Relaxed surfaces of ZrNbP (Pnma)

Miller indices refer to the conventional cell with roughly a = 6.9 Å, b = 3.6 Å, c = 8.3 Å. A slab's termination, or an adsorbate's site, needn't be the most stable one. Unless it was free, the lattice is the bulk crystal's, which may come from another functional.

A (210) slab (20 Nb, 20 P and 20 Zr atoms), relaxed in r2SCAN:
60
Lattice="8.3193 0 0 0 9.9337 0 0 0 26.2713" pbc="T T F"
P 1.025 0.487 7.544
P 3.135 5.454 7.544
Zr 2.592 2.819 7.877
Zr 1.568 7.786 7.877
Nb 0.562 4.959 8.198
Nb 3.598 9.925 8.198
Nb 7.887 2.48 8.291
Nb 4.592 7.447 8.291
P 5.383 1.773 8.671
Zr 5.487 4.5 8.667
P 7.096 6.74 8.671
Zr 6.992 9.467 8.667
P 1.181 3.167 10.06
P 2.979 8.134 10.06
Zr 1.401 0.445 10.237
Zr 2.759 5.412 10.237
Nb 3.687 2.58 10.587
Nb 0.473 7.547 10.587
Nb 4.659 0 10.689
Nb 7.82 4.967 10.689
Zr 6.911 2.109 11.073
Zr 5.568 7.076 11.073
P 5.334 4.371 11.318
P 7.145 9.338 11.318
P 2.988 0.776 12.477
P 1.172 5.743 12.477
Zr 1.397 3.044 12.72
Zr 2.763 8.011 12.72
Nb 0.491 0.195 13.074
Nb 3.669 5.162 13.074
Nb 4.651 2.565 13.198
Nb 7.828 7.532 13.198
Zr 6.923 4.682 13.551
Zr 5.556 9.649 13.551
P 7.148 1.984 13.794
P 5.331 6.951 13.794
P 2.985 3.355 14.953
P 1.175 8.322 14.953
Zr 2.751 0.65 15.198
Zr 1.409 5.617 15.198
Nb 0.499 2.759 15.583
Nb 3.661 7.726 15.583
Nb 7.846 0.18 15.684
Nb 4.633 5.147 15.684
Zr 5.56 2.315 16.035
Zr 6.919 7.281 16.035
P 7.138 4.56 16.211
P 5.341 9.527 16.211
P 1.223 0.987 17.601
Zr 2.832 3.227 17.604
P 2.937 5.954 17.601
Zr 1.328 8.194 17.604
Nb 3.728 0.28 17.98
Nb 0.432 5.247 17.98
Nb 7.758 2.768 18.073
Nb 4.721 7.735 18.073
Zr 5.727 4.907 18.395
Zr 6.752 9.874 18.395
P 5.185 2.272 18.727
P 7.294 7.239 18.727

A (101) slab (8 Nb, 8 P and 8 Zr atoms), relaxed in r2SCAN:
24
Lattice="3.5766 0 0 0 10.8037 0 0 0 24.3579" pbc="T T F"
P 0.894 8.493 7.535
Zr 2.682 10.507 7.739
Zr 0.894 5.543 8.071
Nb 2.682 3.003 8.476
P 0.894 1.229 9.011
Nb 2.682 7.625 9.115
P 2.682 5.181 10.019
Nb 0.894 9.613 9.983
Nb 0.894 3.418 10.511
Zr 2.682 0.934 11.095
Zr 0.894 6.623 11.502
P 2.682 8.72 11.563
P 0.894 2.084 12.795
Zr 2.682 4.181 12.856
Zr 0.894 9.87 13.263
Nb 2.682 7.386 13.847
P 0.894 5.623 14.339
Nb 2.682 1.191 14.375
Nb 0.894 3.178 15.242
P 2.682 9.575 15.347
Nb 0.894 7.8 15.882
Zr 2.682 5.26 16.287
Zr 0.894 0.297 16.619
P 2.682 2.311 16.822

A (001) slab (8 Nb, 8 P and 8 Zr atoms), relaxed in r2SCAN:
24
Lattice="3.5766 0 0 0 6.8927 0 0 0 30.285" pbc="T T F"
Zr 2.682 6.615 7.702
P 0.894 1.656 7.837
Nb 0.894 4.365 8.392
Nb 2.682 2.512 9.392
P 2.682 5.121 10.028
Zr 0.894 0.249 10.327
Zr 0.894 3.729 11.636
P 2.682 1.672 11.87
Nb 2.682 5.96 12.563
Nb 0.894 0.978 13.558
P 0.894 5.269 14.242
Zr 2.682 3.23 14.467
Zr 2.682 6.677 15.818
P 0.894 1.823 16.043
Nb 0.894 4.425 16.727
Nb 2.682 2.513 17.722
P 2.682 5.118 18.415
Zr 0.894 0.282 18.649
Zr 0.894 3.695 19.958
P 2.682 1.675 20.257
Nb 2.682 5.959 20.893
Nb 0.894 0.919 21.893
P 0.894 5.102 22.448
Zr 2.682 3.168 22.583

A (112) slab (20 Nb, 20 P and 20 Zr atoms), relaxed in r2SCAN:
60
Lattice="7.7654 0 0 3.2947 10.4654 0 0 0 26.4751" pbc="T T F"
P 4.366 2.032 7.51
Nb 5.942 3.937 7.661
P 3.147 9.981 7.682
Zr 1.863 1.295 7.999
Zr 7.787 6.474 8.25
Nb 2.789 7.507 8.226
Nb 5.322 8.697 8.328
Zr 8.196 9.799 8.338
P 5.076 6.175 8.395
P 8.277 3.744 8.65
Zr 3.115 4.373 8.596
Nb 6.731 1.663 8.918
P 6.127 10.44 10.032
Nb 4.247 2.101 10.081
P 9.169 8.07 10.195
Zr 3.504 9.873 10.412
Zr 6.153 4.511 10.495
Nb 8.965 5.57 10.684
Nb 3.742 6.785 10.696
Zr 6.55 7.871 10.873
Zr 1.412 2.493 11.008
P 3.53 4.321 11.253
P 6.567 1.937 11.426
Nb 8.426 10.282 11.394
Nb 2.618 0.182 12.556
P 4.477 8.537 12.55
P 7.551 6.14 12.724
Zr 9.599 7.973 12.918
Zr 4.512 2.614 13.134
Nb 7.333 3.667 13.226
Nb 2.08 4.872 13.249
Zr 4.9 5.926 13.341
Zr 7.579 0.567 13.557
P 1.861 2.399 13.752
P 4.936 0.002 13.925
Nb 6.794 8.358 13.919
P 2.846 6.602 15.049
Nb 4.281 8.723 15.081
P 5.883 4.218 15.222
Zr 8 6.046 15.467
Zr 2.862 0.668 15.602
Nb 5.67 1.754 15.779
Nb 8.213 2.97 15.791
Zr 3.259 4.028 15.98
Zr 9.204 9.132 16.063
P 0.244 0.469 16.28
Nb 5.165 6.438 16.395
P 6.58 8.565 16.443
Nb 2.682 6.877 17.558
P 8.901 4.795 17.825
Zr 6.297 4.166 17.879
P 4.337 2.364 18.081
Zr 4.512 9.205 18.137
Nb 7.386 10.308 18.147
Nb 6.623 1.033 18.249
Zr 1.626 2.065 18.225
Zr 7.549 7.245 18.476
Nb 3.471 4.603 18.814
P 9.561 9.023 18.793
P 5.046 6.508 18.965
